Relaxed structures from a DFT study of an O vacancy near the interface of monoclinic HfO2(001) on amorphous SiO2

They can include metastable forms and reference structures, such as a clean host or a free molecule. Learned potentials proposed many of the starting structures, and made any amorphous part.

A periodic cell (Hf50O177Si39, charge +1, net moment 1 μB), relaxed in HSE06:
266
Lattice="11.4649 0 0 0.1224 11.5557 0 0 0 26.6217" pbc="T T T"
O 0.513 4.077 0.044
O 10.483 1.828 0.092
O 2.866 8.642 0.08
O 7.928 8.843 0.098
O 3.437 11.32 0.085
O 1.174 6.728 0.209
O 6.122 4.146 0.295
O 2.766 2.293 0.499
O 9.634 5.287 0.541
O 0.577 9.302 0.502
O 7.446 0.261 0.609
Hf 5.679 11.406 0.65
O 5.446 7.012 0.752
Hf 3.535 6.783 0.927
Hf 9.982 9.021 0.958
Hf 0.768 2.237 1.207
Hf 7.725 4.5 1.226
Hf 9.107 0.804 1.394
Hf 4.697 3.191 1.373
Hf 2.39 10.102 1.538
Hf 0.113 5.588 1.577
O 3.588 4.905 1.745
Hf 6.804 8.004 1.663
O 1.174 0.318 1.767
O 8.288 2.701 1.803
O 5.825 9.738 1.872
O 10.61 7.358 1.994
O 5.452 1.458 2.357
O 10.107 10.704 2.386
O 0.889 3.781 2.533
O 7.727 6.177 2.451
O 3.265 8.363 2.557
O 10.803 1.756 2.728
O 8.597 8.683 2.703
O 6.283 4.034 2.813
O 1.653 6.28 2.818
O 3.829 10.969 2.783
O 3.522 2.86 3.216
O 10.316 5.131 3.237
O 8.127 0.574 3.276
O 1.23 9.748 3.264
O 5.877 7.597 3.485
Hf 0.195 0.008 3.635
Hf 7.122 2.303 3.668
Hf 2.603 4.628 3.673
Hf 9.472 6.981 3.689
Hf 4.814 9.358 3.732
Hf 3.95 1.062 4.014
Hf 10.834 3.363 4.142
Hf 1.748 7.942 4.113
Hf 8.642 10.313 4.08
Hf 6.296 5.701 4.157
O 1.912 0.808 4.396
O 6.631 10.056 4.446
O 8.832 3.049 4.503
O 4.3 5.41 4.46
O 11.201 7.59 4.547
O 5.841 1.329 5.032
O 10.521 10.564 5.035
O 1.283 3.651 5.09
O 8.195 5.945 5.109
O 3.618 8.265 5.146
O 11.13 1.48 5.331
O 8.92 8.401 5.345
O 4.354 10.733 5.344
O 6.581 3.792 5.376
O 2.041 6.084 5.394
O 3.574 2.057 5.889
O 1.343 8.977 5.924
O 8.262 11.312 5.925
O 10.477 4.384 5.959
O 5.933 6.602 6.041
Hf 1.575 1.759 6.261
Hf 8.458 4.075 6.327
Hf 3.905 6.376 6.347
Hf 10.822 8.655 6.303
Hf 6.26 10.98 6.281
Hf 9.876 0.454 6.693
Hf 5.297 2.759 6.698
Hf 3.082 9.68 6.728
Hf 0.763 5.071 6.755
Hf 7.669 7.37 6.766
O 2.095 11.467 7.024
O 8.946 2.266 7.144
O 4.335 4.54 7.114
O 6.682 9.139 7.086
O 11.281 6.858 7.188
O 10.851 10.316 7.628
O 6.196 1.067 7.665
O 1.623 3.369 7.699
O 3.971 7.979 7.744
O 8.542 5.669 7.762
O 4.761 10.544 7.928
O 0.072 1.333 7.955
O 6.983 3.637 7.992
O 2.422 5.935 8.002
O 9.336 8.229 7.98
O 8.819 0.133 8.531
O 4.252 2.44 8.523
O 2.007 9.358 8.528
O 11.144 4.723 8.639
O 6.646 7.055 8.677
Hf 7.878 1.906 8.903
Hf 3.3 4.213 8.928
Hf 5.629 8.826 8.926
Hf 1.066 11.147 8.854
Hf 10.217 6.527 8.972
Hf 4.689 0.612 9.284
Hf 9.362 9.873 9.309
Hf 0.128 2.901 9.372
Hf 7.029 5.212 9.421
Hf 2.463 7.574 9.408
O 2.686 0.298 9.645
O 7.377 9.547 9.709
O 5.031 4.899 9.823
O 9.616 2.514 9.9
O 0.459 7.177 9.872
O 11.236 10.148 10.179
O 6.577 0.856 10.264
O 1.987 3.209 10.28
O 8.934 5.451 10.416
O 4.37 7.803 10.364
O 0.447 1.014 10.548
O 5.131 10.244 10.516
O 7.319 3.315 10.551
O 2.705 5.754 10.567
O 9.632 7.956 10.625
O 4.305 1.642 11.077
O 8.956 10.922 11.146
O 2.057 8.716 11.188
O 11.263 3.877 11.424
O 6.652 6.067 11.443
Hf 2.315 1.17 11.53
Hf 9.221 3.646 11.626
Hf 4.586 5.801 11.642
Hf 7.04 10.443 11.582
Hf 0.094 8.235 11.691
Hf 6.119 2.206 11.814
Hf 10.749 11.525 11.815
Hf 1.698 4.583 11.891
Hf 3.853 9.379 11.888
Hf 8.388 7.035 11.968
O 7.451 8.678 12.336
O 2.995 11.061 12.275
O 5.031 3.816 12.637
O 1.22 6.665 12.712
O 11.042 9.831 12.681
O 9.641 1.631 12.802
O 7.186 0.658 12.875
O 2.502 2.831 12.865
O 7.653 3.057 13.049
O 3.856 7.597 12.982
O 0.7 0.617 13.142
O 9.219 5.077 13.093
O 10.244 7.252 13.144
O 5.449 10.435 13.087
O 3.121 5.302 13.338
O 4.741 1.514 13.608
Si 8.249 1.669 13.643
Si 3.957 3.013 13.581
Si 2.575 6.809 13.626
Si 9.778 6.089 14.209
Si 5.148 11.535 14.24
O 1.573 9.765 14.29
Si 0.828 11.242 14.452
O 8.403 6.79 14.761
O 10.776 11.006 15.038
O 3.788 3.388 15.102
O 2.223 7.358 15.104
O 3.919 10.96 15.071
O 8.186 1.643 15.264
O 6.134 0.194 15.383
O 10.571 5.47 15.489
Si 1.586 8.772 15.582
O 1.52 0.362 15.702
O 8.96 9.166 15.828
O 11.505 8.657 16.034
Si 8.393 7.68 16.122
Si 10.395 9.853 16.111
Si 6.873 1.347 16.225
Si 2.904 11.086 16.304
O 5.973 2.696 16.401
Si 4.572 3.526 16.495
O 6.897 7.704 16.635
O 4.745 5.116 16.714
O 2.449 9.566 16.705
Si 10.497 5.817 17.125
O 9.313 6.916 17.217
O 3.442 0.303 17.54
O 0.452 6.446 17.521
O 3.552 2.946 17.59
O 10.405 10.516 17.559
O 7.205 0.768 17.693
O 4.627 7.67 17.685
O 6.354 9.895 17.849
Si 4.328 6.087 17.945
Si 6.105 8.314 17.897
O 10.227 4.641 18.235
Si 3.11 1.635 18.408
O 2.801 5.906 18.351
O 1.539 1.616 18.747
Si 7.069 11.069 18.714
Si 1.36 6.362 18.858
Si 10.129 10.645 19.136
O 5.255 5.58 19.155
O 6.655 7.794 19.332
O 8.517 10.678 19.341
O 10.745 0.422 19.643
O 1.414 7.779 19.594
O 4.021 1.646 19.719
Si 10.829 4.395 19.768
O 0.72 5.269 19.851
O 10.811 9.398 19.911
O 6.004 11.332 19.891
Si 0.468 1.464 19.957
O 11.182 2.871 20.086
Si 6.23 6.438 20.1
O 7.507 5.531 20.388
Si 0.792 8.946 20.497
O 1.873 10.16 20.481
Si 4.888 0.737 20.721
O 9.858 4.843 20.977
O 1.295 1.016 21.292
O 5.919 1.685 21.508
O 5.424 6.77 21.465
Si 8.401 5.012 21.621
Si 2.279 11.227 21.648
O 3.889 11.505 21.618
O 5.246 4.154 21.963
O 0.598 8.477 22.036
O 7.781 3.594 22.17
Si 6.284 2.981 22.376
Si 5.029 5.647 22.556
O 8.356 6.165 22.777
O 3.537 5.778 23.088
O 1.774 10.573 23.06
Si 0.772 9.314 23.409
O 6.009 5.794 23.833
O 6.054 2.464 23.901
O 10.799 9.811 23.927
Si 7.386 6.578 24.026
O 10.122 0.688 24.316
O 7.093 8.139 24.264
O 11.226 2.971 24.406
O 1.679 4.686 24.356
O 8.29 10.373 24.463
O 3.52 1.414 24.576
Si 3.196 5.157 24.551
O 1.323 8.369 24.592
O 10.668 5.475 24.76
Si 9.811 10.746 24.777
Si 4.793 2.417 24.888
O 4.114 3.869 24.922
Si 0.307 4.347 25.058
Si 11.081 1.599 25.195
Si 7.271 9.403 25.277
O 8.104 6.011 25.371
O 1.117 1.067 25.665
O 3.443 6.209 25.691
O 5.947 10.203 25.69
Si 9.664 6.197 25.792
Si 2.751 1.087 25.968
O 10.124 7.704 26.006
Si 1.369 8.206 26.19
O 5.192 1.818 26.36
O 9.965 10.75 26.395

A periodic cell (Hf50O177Si39, charge +1, net moment 1 μB), relaxed in HSE06:
266
Lattice="11.4649 0 0 0.1224 11.5557 0 0 0 26.6217" pbc="T T T"
O 0.534 4.098 0.041
O 10.48 1.864 0.101
O 2.869 8.66 0.085
O 7.932 8.854 0.098
O 3.432 11.333 0.089
O 1.191 6.743 0.219
O 6.118 4.158 0.292
O 2.764 2.307 0.499
O 9.639 5.297 0.539
O 0.575 9.319 0.508
O 7.44 0.283 0.608
Hf 5.679 11.417 0.638
O 5.454 7.029 0.737
Hf 3.545 6.795 0.904
Hf 9.981 9.034 0.964
Hf 0.768 2.25 1.21
Hf 7.723 4.514 1.22
Hf 9.106 0.815 1.395
Hf 4.692 3.204 1.368
Hf 2.387 10.114 1.547
Hf 0.114 5.6 1.577
O 3.584 4.925 1.743
Hf 6.801 8.023 1.662
O 1.172 0.331 1.775
O 8.283 2.715 1.804
O 5.819 9.756 1.873
O 10.611 7.372 1.996
O 5.443 1.472 2.354
O 7.722 6.192 2.443
O 10.104 10.716 2.399
O 0.883 3.792 2.534
O 3.259 8.37 2.562
O 10.798 1.765 2.732
O 8.594 8.697 2.704
O 6.277 4.049 2.808
O 1.635 6.287 2.838
O 3.819 10.979 2.795
O 3.514 2.873 3.213
O 10.306 5.139 3.228
O 8.117 0.583 3.273
O 1.225 9.759 3.271
O 5.869 7.609 3.478
Hf 0.188 0.018 3.642
Hf 7.114 2.314 3.66
Hf 2.599 4.642 3.676
Hf 9.469 6.991 3.687
Hf 4.808 9.37 3.736
Hf 3.94 1.076 4.015
Hf 10.83 3.374 4.137
Hf 6.289 5.715 4.148
Hf 1.742 7.952 4.119
Hf 8.636 10.326 4.085
O 1.904 0.821 4.404
O 8.828 3.051 4.504
O 4.294 5.424 4.462
O 6.624 10.064 4.454
O 11.194 7.602 4.553
O 5.833 1.341 5.029
O 10.513 10.577 5.044
O 1.276 3.663 5.091
O 8.184 5.958 5.098
O 3.613 8.278 5.155
O 11.122 1.493 5.342
O 8.912 8.415 5.343
O 6.575 3.802 5.371
O 2.042 6.099 5.41
O 4.346 10.743 5.355
O 3.566 2.064 5.893
O 10.467 4.413 5.938
O 1.337 8.99 5.933
O 8.254 11.33 5.93
O 5.925 6.623 6.031
Hf 1.566 1.764 6.269
Hf 8.453 4.082 6.316
Hf 10.813 8.674 6.305
Hf 6.252 10.998 6.286
Hf 3.903 6.389 6.351
Hf 9.863 0.471 6.708
Hf 5.297 2.762 6.692
Hf 0.748 5.078 6.75
Hf 3.074 9.691 6.737
Hf 7.662 7.385 6.756
O 2.075 11.469 7.032
O 4.326 4.548 7.109
O 6.682 9.16 7.102
O 8.948 2.287 7.16
O 11.293 6.884 7.194
O 10.839 10.329 7.637
O 6.18 1.077 7.664
O 1.618 3.383 7.699
O 8.53 5.685 7.739
O 3.959 7.988 7.756
O 4.75 10.55 7.938
O 0.055 1.345 7.973
O 6.975 3.646 7.981
O 2.416 5.941 8.034
O 9.327 8.24 7.98
O 4.243 2.447 8.518
O 8.812 0.155 8.555
O 11.109 4.724 8.586
O 1.997 9.352 8.557
O 6.623 7.061 8.651
Hf 7.897 1.942 8.942
Hf 3.278 4.204 8.903
Hf 5.63 8.833 8.923
Hf 1.039 11.164 8.87
Hf 10.21 6.541 8.959
Hf 4.681 0.625 9.282
Hf 9.358 9.884 9.332
Hf 0.065 2.927 9.389
Hf 7.027 5.214 9.383
Hf 2.438 7.579 9.415
O 2.66 0.33 9.631
O 7.369 9.525 9.746
O 5.01 4.924 9.814
O 9.575 2.588 9.938
O 0.483 7.089 9.903
O 11.234 10.165 10.187
O 6.567 0.882 10.265
O 1.966 3.219 10.303
O 8.907 5.521 10.373
O 4.357 7.758 10.379
O 5.107 10.223 10.523
O 0.407 1.033 10.589
O 7.26 3.386 10.561
O 2.766 5.602 10.647
O 9.672 7.988 10.608
O 4.281 1.641 11.067
O 2.048 8.656 11.212
O 8.944 10.904 11.167
O 11.24 4.037 11.293
O 6.592 6.185 11.384
Hf 2.291 1.176 11.516
Hf 4.651 5.905 11.597
Hf 7.027 10.442 11.619
Hf 9.175 3.829 11.74
Hf 11.547 8.152 11.716
Hf 6.107 2.226 11.801
Hf 1.574 4.561 11.905
Hf 8.375 7.074 11.933
Hf 3.839 9.39 11.907
Hf 10.737 11.485 11.874
O 2.932 11.039 12.218
O 7.421 8.715 12.428
O 4.951 3.887 12.5
O 1.231 6.62 12.746
O 10.999 9.726 12.688
O 2.457 2.873 12.842
O 7.132 0.676 12.886
O 9.617 1.504 12.853
O 10.183 6.92 13.031
O 3.875 7.556 12.969
O 7.631 3.064 13.06
O 5.379 10.488 13.09
O 0.698 0.568 13.188
O 3.125 5.247 13.332
Si 3.922 3.125 13.543
O 9.942 4.355 13.54
O 4.739 1.62 13.566
Si 2.606 6.756 13.639
Si 8.237 1.665 13.654
Si 4.993 0.077 14.214
Si 9.892 5.775 14.234
O 1.594 9.744 14.298
Si 0.805 11.2 14.501
O 8.455 6.436 14.749
O 10.745 10.905 15.022
O 3.821 11.158 15.005
O 3.813 3.427 15.083
O 2.289 7.335 15.108
O 8.159 1.631 15.274
O 6.077 0.22 15.388
O 10.768 5.588 15.609
Si 1.66 8.754 15.593
O 9.053 8.903 15.602
O 1.418 0.298 15.808
Si 8.421 7.469 16.023
O 0.135 8.63 16.085
Si 10.379 9.709 16.053
Si 6.86 1.341 16.239
Si 2.898 11.113 16.313
O 5.974 2.699 16.427
Si 4.582 3.537 16.489
O 6.919 7.647 16.516
O 4.755 5.125 16.705
O 2.577 9.549 16.672
Si 10.549 5.848 17.214
O 9.266 6.836 17.254
O 10.2 10.349 17.501
O 3.449 0.313 17.55
O 3.545 2.958 17.566
O 7.202 0.734 17.694
O 0.428 6.554 17.723
O 4.693 7.648 17.687
Si 6.199 8.245 17.834
O 6.461 9.826 17.832
Si 4.354 6.077 17.954
O 10.289 4.631 18.287
Si 3.128 1.656 18.407
O 2.825 5.911 18.365
O 1.562 1.652 18.75
Si 7.093 11.033 18.719
Si 1.409 6.326 18.977
O 5.283 5.534 19.149
Si 10.121 10.57 19.089
O 6.771 7.692 19.251
O 8.527 10.687 19.408
O 10.81 0.341 19.498
O 4.056 1.669 19.706
Si 10.873 4.346 19.809
O 1.51 7.696 19.79
O 10.856 9.338 19.849
Si 0.464 1.421 19.919
O 0.809 5.154 19.908
O 5.982 11.293 19.858
O 11.128 2.794 20.095
Si 6.298 6.378 20.063
O 7.554 5.449 20.376
Si 0.805 8.922 20.534
O 1.89 10.132 20.5
Si 4.905 0.73 20.699
O 9.916 4.82 21.026
O 1.269 0.98 21.27
O 5.498 6.745 21.428
O 5.956 1.661 21.487
Si 8.441 4.976 21.633
Si 2.287 11.22 21.645
O 3.892 11.522 21.602
O 5.283 4.138 21.955
O 0.531 8.526 22.078
O 7.814 3.564 22.197
Si 6.31 2.955 22.368
Si 5.069 5.64 22.528
O 8.37 6.153 22.766
O 3.572 5.779 23.054
O 1.795 10.588 23.073
Si 0.771 9.352 23.439
O 6.024 5.801 23.822
O 6.049 2.436 23.889
Si 7.404 6.581 24.012
O 10.82 9.867 23.988
O 10.093 0.734 24.338
O 1.696 4.715 24.34
O 7.117 8.145 24.254
O 11.244 2.997 24.405
Si 3.22 5.173 24.522
O 8.292 10.391 24.475
O 3.508 1.424 24.575
O 1.327 8.385 24.603
O 10.688 5.5 24.763
Si 9.802 10.79 24.806
Si 4.789 2.42 24.876
O 4.125 3.878 24.902
Si 0.331 4.374 25.055
Si 11.076 1.633 25.202
Si 7.276 9.406 25.273
O 8.117 6.018 25.363
O 1.107 1.083 25.675
O 3.461 6.225 25.667
O 5.949 10.201 25.688
Si 9.673 6.21 25.791
Si 2.744 1.099 25.97
O 10.13 7.718 26.013
Si 1.37 8.223 26.198
O 5.186 1.829 26.354
O 9.953 10.789 26.425

A periodic cell (Hf50O177Si39), relaxed in HSE06:
266
Lattice="11.4649 0 0 0.1224 11.5557 0 0 0 26.6217" pbc="T T T"
O 10.51 1.825 0.119
O 0.537 4.079 0.067
O 2.88 8.646 0.094
O 7.943 8.816 0.099
O 3.462 11.327 0.099
O 1.19 6.736 0.228
O 6.168 4.154 0.322
O 2.793 2.3 0.518
O 9.636 5.3 0.52
O 0.592 9.307 0.521
O 7.466 0.251 0.626
Hf 5.7 11.398 0.665
O 5.453 7.018 0.763
Hf 3.544 6.783 0.952
Hf 9.998 9.014 0.977
Hf 0.793 2.233 1.236
Hf 7.765 4.489 1.265
Hf 9.128 0.792 1.419
Hf 4.73 3.194 1.397
Hf 0.127 5.587 1.596
Hf 2.407 10.1 1.56
Hf 6.816 7.997 1.68
O 1.198 0.317 1.789
O 8.314 2.686 1.826
O 3.616 4.906 1.768
O 5.845 9.735 1.888
O 10.626 7.354 2.013
O 5.467 1.451 2.368
O 10.127 10.693 2.407
O 7.741 6.172 2.472
O 0.903 3.778 2.555
O 3.278 8.355 2.573
O 8.612 8.674 2.72
O 10.824 1.747 2.75
O 6.302 4.021 2.838
O 1.666 6.268 2.84
O 3.845 10.961 2.801
O 3.538 2.855 3.231
O 10.316 5.117 3.233
O 8.144 0.562 3.293
O 1.244 9.739 3.278
O 5.885 7.586 3.497
Hf 0.211 0.002 3.664
Hf 7.14 2.292 3.698
Hf 2.616 4.619 3.706
Hf 9.486 6.973 3.715
Hf 4.829 9.352 3.755
Hf 3.964 1.056 4.038
Hf 1.761 7.934 4.141
Hf 8.658 10.303 4.107
Hf 10.85 3.356 4.169
Hf 6.307 5.694 4.185
O 1.928 0.797 4.421
O 8.847 3.046 4.52
O 4.312 5.396 4.49
O 6.645 10.042 4.462
O 11.217 7.561 4.576
O 5.853 1.323 5.043
O 1.297 3.645 5.113
O 8.208 5.939 5.127
O 10.537 10.56 5.056
O 3.634 8.258 5.166
O 11.145 1.474 5.349
O 6.596 3.786 5.397
O 2.059 6.082 5.434
O 8.941 8.392 5.369
O 4.37 10.726 5.359
O 3.587 2.054 5.907
O 1.353 8.978 5.929
O 8.272 11.301 5.935
O 10.49 4.391 5.971
O 5.946 6.595 6.058
Hf 1.585 1.748 6.294
Hf 10.84 8.633 6.345
Hf 6.271 10.971 6.303
Hf 8.47 4.066 6.359
Hf 3.92 6.363 6.389
Hf 9.89 0.43 6.725
Hf 5.305 2.763 6.727
Hf 0.761 5.075 6.805
Hf 7.688 7.358 6.796
Hf 3.095 9.664 6.753
O 2.123 11.454 7.049
O 8.951 2.245 7.14
O 6.691 9.127 7.1
O 4.347 4.539 7.151
O 11.309 6.87 7.251
O 6.191 1.059 7.668
O 1.635 3.364 7.724
O 10.866 10.287 7.656
O 8.56 5.665 7.785
O 3.985 7.968 7.774
O 4.77 10.531 7.943
O 0.092 1.302 7.963
O 7.005 3.636 8.004
O 9.338 8.208 8.015
O 2.44 5.921 8.064
O 8.819 0.1 8.531
O 4.262 2.442 8.543
O 1.999 9.314 8.523
O 11.145 4.721 8.645
O 6.655 7.048 8.688
Hf 7.894 1.882 8.912
Hf 5.652 8.817 8.945
Hf 1.076 11.127 8.884
Hf 3.301 4.21 8.99
Hf 10.216 6.532 9.071
Hf 4.682 0.609 9.295
Hf 0.142 2.903 9.39
Hf 9.369 9.834 9.365
Hf 7.079 5.22 9.452
Hf 2.477 7.565 9.466
O 2.685 0.286 9.672
O 7.372 9.573 9.712
O 9.618 2.464 9.87
O 5.061 4.911 9.869
O 0.521 7.094 9.945
O 11.25 10.154 10.215
O 6.558 0.862 10.268
O 1.998 3.206 10.324
O 8.945 5.413 10.429
O 4.412 7.743 10.397
O 7.31 3.307 10.542
O 5.118 10.236 10.523
O 0.447 1.009 10.564
O 2.795 5.619 10.686
O 9.684 7.965 10.672
O 4.284 1.658 11.07
O 2.106 8.824 11.128
O 8.956 10.963 11.146
O 11.245 3.838 11.311
Hf 2.295 1.235 11.538
O 6.685 6.103 11.503
Hf 9.19 3.625 11.608
Hf 4.692 5.926 11.643
Hf 7.053 10.456 11.607
Hf 0.095 8.271 11.707
Hf 6.095 2.218 11.803
Hf 10.739 11.543 11.845
Hf 3.846 9.469 11.911
Hf 1.505 4.653 12.063
O 7.521 8.742 12.329
O 2.999 11.146 12.323
Hf 8.42 7 12.359
O 4.959 3.885 12.512
O 1.45 6.9 12.643
O 11.005 9.851 12.725
O 9.603 1.656 12.802
O 7.169 0.688 12.887
O 2.466 2.935 12.882
O 4.017 7.676 13
O 7.58 3.086 13.053
O 9.408 4.901 13.098
O 10.466 7.057 13.061
O 5.44 10.517 13.094
O 0.667 0.66 13.178
O 3.198 5.367 13.351
O 4.733 1.622 13.586
Si 3.941 3.134 13.561
Si 2.723 6.896 13.635
Si 8.216 1.717 13.651
Si 10.843 5.487 13.712
Si 5.013 0.08 14.227
O 7.994 6.888 14.292
O 1.601 9.832 14.292
Si 0.805 11.281 14.488
O 3.85 3.48 15.091
O 2.355 7.441 15.11
O 10.773 10.994 15.091
O 3.894 11.087 15.056
O 8.184 1.688 15.272
O 6.105 0.287 15.387
O 10.767 5.287 15.369
O 9.02 8.99 15.512
Si 1.645 8.826 15.574
O 1.488 0.421 15.736
Si 8.272 7.548 15.712
O 0.111 8.648 16.009
Si 10.353 9.722 16.017
Si 6.877 1.408 16.238
Si 2.9 11.169 16.306
O 6.002 2.771 16.438
Si 4.609 3.61 16.498
O 6.879 7.774 16.477
O 4.778 5.195 16.726
O 2.482 9.641 16.706
O 9.125 6.655 16.776
Si 10.418 5.706 16.9
O 3.446 0.386 17.54
O 0.207 6.521 17.514
O 10.146 10.251 17.511
O 3.565 3.032 17.573
O 4.631 7.737 17.628
O 7.198 0.797 17.697
Si 6.152 8.31 17.79
O 6.401 9.894 17.842
Si 4.231 6.185 17.892
O 10.161 4.548 18.064
O 2.658 6.041 18.112
Si 3.106 1.728 18.387
O 1.531 1.724 18.693
Si 1.219 6.353 18.746
Si 7.049 11.094 18.71
Si 10.059 10.579 19.073
O 4.999 5.674 19.213
O 6.672 7.715 19.218
O 10.786 0.354 19.376
O 8.475 10.745 19.408
Si 10.748 4.332 19.593
O 1.288 7.697 19.619
O 3.988 1.732 19.719
O 0.685 5.144 19.674
Si 0.41 1.447 19.829
O 5.934 11.368 19.843
O 10.74 9.392 19.944
O 11.037 2.803 19.99
Si 6.144 6.433 20.044
O 7.363 5.428 20.291
Si 0.718 8.899 20.501
O 1.83 10.087 20.454
Si 4.83 0.767 20.689
O 9.78 4.849 20.791
O 1.195 0.964 21.182
O 5.86 1.68 21.521
Si 8.344 4.989 21.491
O 5.455 6.803 21.469
O 3.812 11.519 21.549
Si 2.209 11.206 21.577
O 5.241 4.17 21.978
O 7.771 3.575 22.109
O 0.55 8.459 22.055
Si 6.273 2.981 22.362
Si 5.05 5.675 22.555
O 8.327 6.168 22.633
O 1.728 10.585 23.016
O 3.564 5.802 23.111
Si 0.754 9.316 23.41
O 6.04 5.821 23.822
O 6.083 2.469 23.898
Si 7.435 6.593 23.939
O 10.788 9.807 23.951
O 7.151 8.155 24.222
O 10.145 0.692 24.343
O 11.237 2.979 24.434
O 1.737 4.635 24.376
O 8.294 10.4 24.494
O 3.549 1.433 24.595
Si 3.239 5.158 24.568
O 1.338 8.397 24.603
O 10.754 5.504 24.767
Si 9.819 10.756 24.805
Si 4.833 2.425 24.902
O 4.176 3.886 24.944
Si 0.353 4.345 25.078
Si 11.105 1.604 25.22
O 8.187 6.017 25.253
Si 7.29 9.39 25.28
O 1.145 1.075 25.68
O 3.451 6.21 25.713
O 5.962 10.179 25.707
Si 9.706 6.208 25.769
Si 2.78 1.098 25.985
O 10.16 7.713 26.016
Si 1.382 8.214 26.202
O 5.23 1.825 26.373
O 9.978 10.752 26.422
